Relaxed structures: amorphous Ge40As6Se54

A learned potential made each cell by melting and quenching, and DFT then relaxed it at 0 K.

A cell of the glass, with its volume free (6 As, 40 Ge and 54 Se atoms), relaxed in r2SCAN+rVV10:
100
Lattice="14.0371 0 0 0 14.0371 0 0 0 14.0371" pbc="T T T"
Se 4.558 6.393 0.023
Se 3.97 12.663 0.071
Ge 4.551 10.373 0.271
Se 13.493 0.612 0.373
Se 10.056 1.501 0.464
As 6.85 10.273 1.022
Se 6.777 0.322 1.53
Ge 4.142 3.645 1.542
Se 3.015 8.996 1.465
Se 10.814 10.716 1.543
Ge 9.61 5.14 1.602
Se 8.069 6.987 1.691
As 11.98 1.735 1.941
Se 0.548 11.455 2.099
Ge 9.158 12.505 2.088
Se 2.963 1.37 2.302
Se 1.876 4.71 2.376
Ge 12.865 7.861 2.466
Ge 6.743 2.828 2.661
Ge 4.949 0.188 3.042
Se 11.667 5.722 2.97
As 11.292 13.747 3.244
As 9.226 3.344 3.271
Ge 3.122 6.657 3.422
Ge 6.361 10.757 3.408
Ge 11.347 9.547 3.475
Ge 2.063 10.1 3.52
Se 5.177 4.77 3.674
Se 4.353 12.085 3.844
Ge 13.283 12.38 3.818
Se 0.678 7.847 3.94
Ge 2.124 2.984 4.144
Se 8.28 11.825 4.314
Se 13.709 3.185 4.37
Se 9.396 8.578 4.43
Se 6.146 1.437 4.755
Ge 10.348 6.461 4.914
Se 5.806 8.915 4.862
Se 8.617 4.826 5.069
Se 0.686 13.808 5.091
Se 12.364 10.749 5.275
Se 10.873 0.641 5.401
Ge 4.464 3.309 5.584
Ge 13.096 1.394 5.765
Ge 3.019 6.608 6.031
Ge 2.106 11.286 6.207
Se 11.874 6.629 6.688
Ge 7.077 9.726 6.962
Se 5.054 5.703 7.13
Ge 3.006 8.937 7.051
Se 1.442 5.247 7.343
Se 3.868 12.566 7.411
Se 8.041 7.422 7.713
Se 0.426 12.025 8.024
Se 13.403 1.958 8.055
Se 9.72 2.499 8.072
Ge 1.855 0.124 8.167
Ge 10.315 7.538 8.322
Se 6.522 0.099 8.461
Se 4.955 9.171 8.539
Ge 3.375 4.973 8.673
Se 1.161 8.544 8.703
Se 10.93 12.983 8.861
Se 3.832 2.671 8.998
Se 11.197 9.62 9.023
Ge 11.404 1.236 9.137
Ge 7.899 1.699 9.414
Ge 4.16 11.323 9.552
Ge 1.598 10.717 9.655
Se 7.248 3.934 9.952
Se 10.743 5.845 9.956
Se 7.921 11.049 10.438
Se 3.616 6.526 10.464
Ge 0.255 6.866 10.529
Ge 6.11 12.846 10.69
Se 1.812 14.003 10.723
Ge 12.63 8.812 10.803
Ge 9.511 12.715 10.752
Ge 3.032 1.906 11.123
Se 12.235 2.007 11.232
Se 13.916 10.86 11.354
Se 8.567 0.747 11.508
Ge 5.929 3.479 11.844
Se 7.585 7.228 11.803
Ge 9.94 6.712 12.041
Se 3.98 9.531 12.127
Ge 4.005 4.982 12.195
Se 5.054 1.334 12.272
Se 2.04 3.63 12.461
Se 10.929 12.322 12.635
As 11.151 8.726 12.822
Se 1.058 7.567 12.934
Ge 11.608 0.528 12.97
As 10.405 4.605 13.317
Ge 1.727 10.04 13.253
Se 12.735 5.083 13.626
Se 7.361 3.815 13.735
Ge 6.936 6.171 13.811
Ge 6.466 12.616 13.767
Ge 12.908 7.448 13.984

A cell of the glass, with its volume free (6 As, 40 Ge and 54 Se atoms), relaxed in r2SCAN+rVV10:
100
Lattice="13.8768 0 0 0 13.8768 0 0 0 13.8768" pbc="T T T"
Se 12.527 11.564 0.019
Ge 3.455 0.693 0.118
Ge 9.703 3.204 0.321
Se 1.804 9.722 0.504
Se 11.331 5.233 0.566
Se 1.314 5.966 0.66
As 1.524 13.147 0.795
Ge 13.504 3.97 0.894
Se 3.166 2.923 1.031
Ge 10.208 10.544 1.036
Se 5.466 0.066 1.292
Ge 11.965 13.603 1.258
Se 7.23 8.313 1.373
Ge 5.591 11.522 1.456
Ge 13.693 10.145 1.653
Se 0.092 0.886 1.851
Se 12.268 8.249 1.884
Ge 3.374 8.497 1.967
Se 6.879 3.947 2.054
Ge 7.806 10.535 2.37
Ge 8.753 0.571 2.51
Se 10.277 2.562 2.819
Ge 1.926 5.226 3.123
Ge 2.119 12.344 3.073
Se 10.577 12.926 3.087
As 3.956 10.771 3.158
Ge 4.9 5.013 3.265
Se 13.263 4.998 3.612
Ge 8.584 4.062 3.676
Se 0.097 11.201 3.747
Se 9.641 6.192 3.784
Ge 13.311 7.35 3.816
Ge 6.593 1.283 3.908
Se 1.853 7.655 3.942
Se 4.153 2.995 4.706
Se 7.096 9.712 4.678
Se 2.856 13.808 4.732
Se 6.216 6.045 5.164
Ge 5.347 11.242 5.177
Se 13.873 2.32 5.295
Se 7.836 2.858 5.604
As 11.234 9.835 5.709
Ge 4.378 7.685 5.777
Ge 8.759 12.409 5.822
Se 6.404 13.363 5.817
Ge 10.585 6.243 5.997
Ge 2.101 3.727 6.065
As 12.567 7.769 6.13
Ge 1 0.139 6.416
Ge 5.654 4.018 6.548
Se 10.647 3.983 6.827
Se 2.105 9.866 6.841
Se 12.482 11.463 6.942
Se 9.755 0.479 7.117
Ge 12.845 3.22 7.309
Se 8.763 7.189 7.271
Ge 4.238 10.629 7.359
Se 3.205 6.164 7.451
Ge 9.836 9.254 7.645
Se 2.669 1.716 7.687
Se 5.752 8.734 7.757
Se 8.291 11.085 8.13
Se 13.787 5.176 8.378
Se 12.83 1.316 8.748
Ge 1.28 8.494 8.875
Ge 1.792 12.429 8.932
Ge 9.411 13.119 9.055
Ge 4.461 7.222 9.165
Ge 12.323 10.846 9.266
Se 4.21 12.023 9.252
Se 11.24 8.768 9.472
As 1.098 2.025 9.603
Se 6.238 5.732 9.665
Ge 7.58 2.564 9.859
Se 0.565 10.56 10.324
Se 7.721 0.101 10.416
Ge 9.693 5.5 10.507
Se 11.238 12.56 10.496
Se 3.131 8.45 10.596
Ge 0.584 4.953 10.702
Se 9.815 3.088 10.846
As 1.445 0.008 11.017
Se 2.875 4.378 11.025
Se 7.177 9.058 11.128
Se 3.717 0.495 11.637
Se 13.646 6.982 11.633
Ge 6.539 11.354 11.891
Se 13.173 3.42 11.988
Ge 6.248 5.15 11.982
Se 6.266 2.842 12.117
Ge 11.742 5.493 12.05
Se 8.398 5.862 12.796
Se 10.481 8.834 13.038
Ge 8.205 8.289 13.082
Se 10.905 1.024 13.399
Ge 3.035 4.748 13.375
Se 4.667 10.605 13.374
Se 8.622 11.925 13.408
Se 4.851 6.266 13.544
Ge 8.317 0.489 13.775

A cell of the glass, with its volume free (6 As, 40 Ge and 54 Se atoms), relaxed in r2SCAN+rVV10:
100
Lattice="14.0496 0 0 0 14.0496 0 0 0 14.0496" pbc="T T T"
Se 0.594 2.515 0.099
Se 2.817 13.344 0.341
Ge 8.72 6.502 0.468
Se 3.57 7.834 0.525
Se 0.108 9.53 0.452
Ge 6.669 2.776 0.667
Ge 12.733 7.442 0.741
Se 6.477 5.27 0.754
Ge 2.657 1.639 0.935
Se 10.612 4.914 1.131
Ge 4.94 13.006 1.376
Ge 11.775 0.441 1.787
Se 5.279 10.707 1.829
Se 13.639 13.086 1.842
Ge 2.7 9.988 1.923
Ge 0.227 3.075 2.378
Se 9.794 13.497 2.611
Se 0.324 5.401 2.888
Se 8.474 7.354 2.95
Se 11.498 9.078 3.017
Se 5.27 0.348 3.29
Se 2.234 2.054 3.26
Se 12.21 2.273 3.279
Ge 9.815 5.361 3.279
Ge 6.536 5.629 3.319
Ge 13.625 10.141 3.798
Se 2.081 12.109 3.847
Se 2.777 8.468 3.91
Se 8.191 3.864 4.032
Ge 0.295 13.887 4.121
Ge 10.48 12.755 4.752
Ge 3.958 13.091 4.827
Se 8.916 10.989 4.938
Ge 13.63 5.305 5.176
Ge 11.304 8.219 5.215
Se 12.643 12 5.343
As 11.16 5.773 5.352
Se 5.384 11.241 5.386
Ge 3.612 9.666 5.752
Ge 7.524 13.987 5.995
Se 0.047 3.195 6.162
Se 13.444 8.867 6.236
Se 10.009 0.433 6.341
As 0.911 6.982 6.417
Se 6.717 2.225 6.6
Se 7.94 8.323 6.641
As 9.903 9.734 6.712
Se 3.421 0.273 6.768
Se 4.725 7.837 6.752
Ge 9.135 5.656 7.238
Se 3.439 4.377 7.338
Se 2.084 10.595 7.396
Se 13.025 0.084 8.055
Ge 1.167 4.099 8.134
Ge 6.184 9.061 8.194
Ge 3.481 12.383 8.174
Se 7.57 13.028 8.302
Ge 10.946 12.705 8.351
Se 10.039 3.322 8.469
Ge 5.79 11.538 8.505
Ge 7.684 2.766 8.624
As 0.225 6.252 8.676
Se 10.329 6.89 9.034
As 6.847 5.012 9.135
Ge 4.483 4.356 9.482
Ge 2.643 7.203 9.525
Ge 0.164 12.386 9.532
Se 4.645 1.952 9.744
Se 1.149 2.503 9.849
Se 12.615 10.383 9.848
Ge 12.842 1.668 10.027
Ge 10.051 4.925 10.337
Se 5.739 8.11 10.29
Se 8.971 10.073 10.312
Se 2.639 12.942 10.294
Ge 6.974 1.278 10.505
Se 9.928 13.808 10.489
Se 5.691 11.556 11.036
Se 1.959 9.009 11.141
Se 3.3 5.382 11.188
Ge 12.873 6.732 11.31
As 7.796 5.08 11.435
Ge 7.963 8.014 11.401
Ge 11.1 9.997 11.546
Ge 3.337 1.08 11.74
Se 11.853 4.479 11.742
Se 13.726 13.772 11.656
Ge 5.542 13.808 11.942
Ge 8.024 11.442 12.233
Se 7.845 2.737 12.32
Ge 11.424 13.519 12.278
Se 10.996 7.948 12.795
Se 0.421 6.041 13.221
Ge 1.568 8.131 13.248
Ge 4.762 9.828 13.432
Se 11.018 11.481 13.418
Se 7.252 9.24 13.512
Se 10.987 1.288 13.762
Se 4.26 2.923 13.803
Se 6.783 13.594 14.032

A cell of the glass, with its volume free (6 As, 40 Ge and 54 Se atoms), relaxed in r2SCAN+rVV10:
100
Lattice="14.2 0 0 0 14.2 0 0 0 14.2" pbc="T T T"
Se 6.329 13.863 0.069
Ge 5.233 1.938 0.293
Ge 8.725 0.759 0.5
Se 13.743 11.69 0.506
Se 1.343 4.955 0.553
Se 4.814 5.795 0.765
Ge 11.715 12.827 0.865
Ge 8.055 7.663 1.14
Ge 5.554 7.982 1.364
Se 11.943 0.873 1.518
As 12.062 8.008 1.457
Se 11.87 4.381 1.631
Ge 12.771 10.225 2.21
Ge 6.56 12.939 2.329
Ge 14.137 4.567 2.414
Se 6.871 10.602 2.401
Se 4.852 2.411 2.613
Ge 5.476 4.726 2.73
Se 10.834 11.61 2.696
As 9.924 8.071 2.767
Se 8.541 14.113 2.827
Se 4.319 13.216 3.035
Se 7.807 4.887 3.23
Se 0.643 2.523 3.449
Se 0.127 6.358 3.895
Ge 5.301 8.068 3.878
Ge 8.862 10.154 3.913
Se 14.19 10.108 4.102
Se 11.049 2.366 4.265
Se 4.307 5.902 4.482
Ge 11.437 7.382 4.784
Se 3.741 9.559 4.923
Ge 4.408 11.858 4.991
As 12.163 13.378 5.001
Ge 13.269 2.406 5.256
Se 7.317 8.262 5.257
Ge 7.845 5.854 5.455
Se 7.563 1.905 5.627
Ge 1.352 5.007 5.664
Ge 12.761 11.081 5.747
Se 6.622 12.201 5.869
Se 10.143 5.699 5.998
Ge 9.866 1.484 6.091
Ge 4.213 3.333 6.275
Se 2.621 12.635 6.262
Se 13.713 0.363 6.394
Se 10.901 9.636 6.352
Se 10.163 13.33 6.398
Se 13.536 4.087 6.849
Ge 6.743 0.143 7.012
Se 1.531 7.162 7.12
Ge 6.17 4.804 7.161
Se 13.985 10.891 7.734
Se 4.688 1.157 7.772
Se 5.131 7.012 7.871
Se 10.622 2.624 7.995
Ge 12.548 8.987 8.162
Se 2.979 3.826 8.345
Ge 3.853 12.198 8.406
Ge 13.624 6.623 8.596
Se 8.505 7.339 8.732
Ge 3.014 6.171 8.807
Ge 6.09 10.651 8.886
Se 7.245 3.966 9.141
Se 2.741 10.019 9.076
Ge 7.98 13.762 9.099
Se 8.416 11.493 9.392
Ge 10.078 0.871 9.462
Ge 6.443 8.209 9.727
Ge 5.491 2.463 9.817
Se 2.422 13.877 9.98
Se 11.364 9.772 10.1
Se 11.987 13.748 10.085
Ge 10.046 7.827 10.407
Se 11.437 5.884 10.578
Se 0.429 7.899 10.604
Se 6.661 0.525 10.851
Se 0.931 4.119 11.061
Ge 2.369 6.26 11.324
Ge 3.078 10.562 11.316
Se 5.37 11.359 11.281
Se 9.877 2.168 11.476
Se 5.892 7.189 11.782
Se 1.677 12.516 11.771
Ge 4.214 13.812 11.817
Ge 4.475 3.753 11.892
Ge 12.988 6.952 12.125
Ge 11.393 0.494 12.164
Ge 9.671 8.015 12.778
Ge 13.984 4.861 12.977
Se 3.236 1.953 13.215
Se 6.614 3.297 13.22
Se 2.779 9.204 13.162
Ge 5.417 9.256 13.205
As 11.92 8.841 13.314
Se 10.052 12.957 13.326
As 11.952 3.621 13.584
As 13.14 1.405 13.704
Se 8.959 6.021 13.826
Se 8.414 9.653 13.883

A cell of the glass, with its volume free (6 As, 40 Ge and 54 Se atoms), relaxed in r2SCAN+rVV10:
100
Lattice="14.0147 0 0 0 14.0147 0 0 0 14.0147" pbc="T T T"
Ge 4.857 9.693 0.168
Ge 9.634 4.745 0.28
Ge 7.147 0.049 0.381
Ge 11.845 13.076 0.519
Se 4.573 13.628 0.487
Ge 4.023 4.14 0.647
Se 10.061 7.015 0.698
Ge 1.85 7.34 0.77
Se 7.663 11.709 0.934
Se 7.563 3.856 1.016
Se 13.597 7.839 1.079
Se 11.279 3.494 1.491
Ge 5.314 6.151 1.757
Ge 8.595 1.76 1.983
Ge 9.846 10.923 2.114
Se 1.966 11.038 2.09
Ge 4.385 11.401 2.139
Ge 1.037 1.971 2.296
Se 3.456 2.549 2.561
Se 3.034 6.784 2.688
Se 10.976 13.072 2.697
Se 0.047 3.99 2.928
Se 0.848 0.087 3.72
Ge 4.253 0.136 3.681
Se 6.703 0.948 3.7
Se 5.697 5.288 4.022
Se 8.322 7.477 4.044
Se 11.756 6.007 4.268
As 4.57 9.482 4.305
Se 11.536 9.893 4.393
Se 9.14 3.469 4.459
Se 0.793 8.491 4.577
Ge 3.932 3.805 4.831
Ge 1.428 4.513 4.834
Se 8.051 11.22 4.92
Ge 10.465 7.851 5.034
Ge 6.898 9.116 5.109
Ge 13.863 6.38 5.349
Ge 6.9 2.808 5.428
Se 11.813 0.856 5.59
Ge 3.065 7.754 5.661
Se 4.344 11.354 5.808
Ge 1.474 0.946 5.884
As 13.362 10.023 5.942
Se 3.84 0.772 6.064
Ge 6.516 12.855 6.099
Ge 10.21 2.404 6.279
Se 0.672 3.027 6.625
Se 10.247 7.847 7.389
Se 0.795 13.281 7.402
Se 8.388 1.393 7.492
Se 6.585 8.642 7.452
Se 11.18 11.795 7.501
Se 13.77 6.467 7.709
Se 2.549 9.098 7.736
Ge 8.568 10.537 7.67
Ge 12.492 13.833 7.675
Se 3.66 5.331 7.752
Ge 12.523 8.492 7.76
Se 10.924 3.966 7.937
Se 7.352 5.141 8.069
Ge 5.036 10.524 8.231
Se 6.999 12.286 8.542
Ge 8.789 3.403 8.795
Ge 3.2 7.283 9.054
Se 5.274 2.138 9.173
Ge 5.37 4.497 9.212
Se 12.139 0.823 9.729
As 10.463 11.257 9.749
Ge 12.419 9.781 9.898
Se 0.19 11.277 10.172
Se 5.125 7.724 10.362
Se 1.803 3.195 10.548
Se 1.394 6.847 10.559
Se 9.524 6.518 10.8
Se 3.152 13.679 10.904
Ge 3.738 1.953 10.984
Se 8.57 2.862 11.071
Ge 12.275 12.756 11.116
As 5.181 5.569 11.457
Ge 2.683 5.166 11.556
Se 12.353 3.891 11.77
Se 12.541 8.243 11.792
Ge 10.056 4.526 11.9
Se 5.184 10.716 11.922
Se 7.109 13.969 11.904
Ge 4.994 13.042 12.251
Ge 9.965 8.172 12.546
Ge 7.788 10.388 12.704
Se 5.014 2.794 12.849
Se 10.625 0.648 13.149
Se 3.059 8.406 13.1
Ge 13.535 9.735 13.52
As 0.007 13.307 13.451
Ge 12.239 2.388 13.617
Ge 1.696 11.361 13.7
Se 1.788 4.947 13.817
Se 11.23 10.856 13.808
As 0.596 1.561 13.875
Se 6.854 8.395 13.908

A cell of the glass, with its volume free (6 As, 40 Ge and 54 Se atoms), relaxed in r2SCAN+rVV10:
100
Lattice="14.1302 0 0 0 14.1302 0 0 0 14.1302" pbc="T T T"
Se 1.223 13.327 0.139
Ge 7.993 5.148 0.165
Se 10.407 11.597 0.329
Se 3.35 9.235 0.561
Se 6.84 10.504 0.688
Ge 0.048 11.345 0.797
As 11.991 5.238 0.851
As 8.361 8.564 1.041
Ge 2.156 7.195 1.114
Se 7.634 0.069 1.321
Se 6.608 3.718 1.462
As 12.144 12.743 1.482
Ge 9.994 0.926 1.63
Ge 8.481 12.022 1.654
As 9.737 5.234 1.892
Se 0.12 7.983 2.015
Ge 8.72 2.926 2.409
Ge 1.341 10.08 2.609
Se 3.479 6.156 2.779
Se 0.576 3.856 2.912
Se 7.183 7.725 2.936
Ge 6.342 10.144 3.323
Se 1.047 0.108 3.635
Se 4.525 1.82 3.832
Se 4.006 12.283 3.818
Se 8.475 11.336 3.89
Ge 1.354 5.931 4.143
Ge 6.772 0.277 4.178
Ge 9.013 6.303 4.151
Se 13.275 10.651 4.232
Ge 0.124 2.252 4.508
Se 8.27 2.182 4.649
Se 11.072 7.58 4.591
Se 11.94 1.832 4.725
Ge 14.021 12.696 5.135
Ge 3.19 0.127 5.178
Se 6.057 5.261 5.236
Se 2.469 8.728 5.173
Ge 3.42 10.827 5.588
Ge 4.623 3.422 5.678
Ge 2.387 4.462 6.042
Ge 12.157 14.067 6.157
Se 9.875 4.416 6.319
Ge 0.372 9.504 6.345
Se 9.996 13.3 6.428
Se 1.165 2.422 6.62
Se 13.448 5.972 6.724
Ge 11.108 6.47 6.688
Se 5.475 10.455 6.789
Se 1.507 11.879 6.824
Ge 7.646 5.11 7.01
Se 6.519 0.12 7.065
Se 7.68 7.436 7.425
Se 10.132 10.094 7.358
Ge 5.538 2.217 7.592
Ge 4.27 13.372 7.872
Ge 12.337 2.994 8.011
Ge 9.886 7.936 8.246
Se 2.643 5.512 8.274
Se 12.674 0.44 8.451
Se 3.649 1.483 8.832
Se 6.929 3.756 8.857
Ge 0.346 5.673 8.881
Ge 10.213 13.859 8.898
Ge 4.604 10.099 9.003
Se 2.328 9.613 9.07
Se 13.233 10.881 9.071
Ge 10.859 11.321 9.296
Se 10.363 3.376 9.552
Se 13.998 3.581 10.028
Se 5.244 12.17 10.093
Se 13.906 7.475 10.311
Se 5.516 8.483 10.408
Ge 3.14 7.652 10.653
As 9.755 7.793 10.684
Se 1.814 13.295 10.668
Ge 4.567 3.046 10.916
Ge 13.993 11.991 11.016
Ge 11.87 4.167 11.134
Ge 7.23 6.007 11.094
Ge 11.86 6.62 11.312
Se 10.092 10.081 11.25
Se 6.35 1.433 11.649
Se 12.248 13.424 11.723
Ge 3.455 11.958 11.787
Se 4.969 5.422 12.014
Se 8.732 4.346 12.236
Ge 2.594 9.579 12.373
Se 0.13 10.151 12.624
Se 2.991 2.22 12.791
Se 10.152 1.528 13.368
Ge 11.73 3.29 13.424
Se 1.664 5.694 13.498
As 5.073 1.113 13.603
Se 6.933 7.233 13.647
Se 11.653 7.224 13.626
Se 4.557 12.869 13.701
Ge 13.165 0.007 13.838
Se 13.793 2.281 13.982
Ge 3.706 4.375 14.115
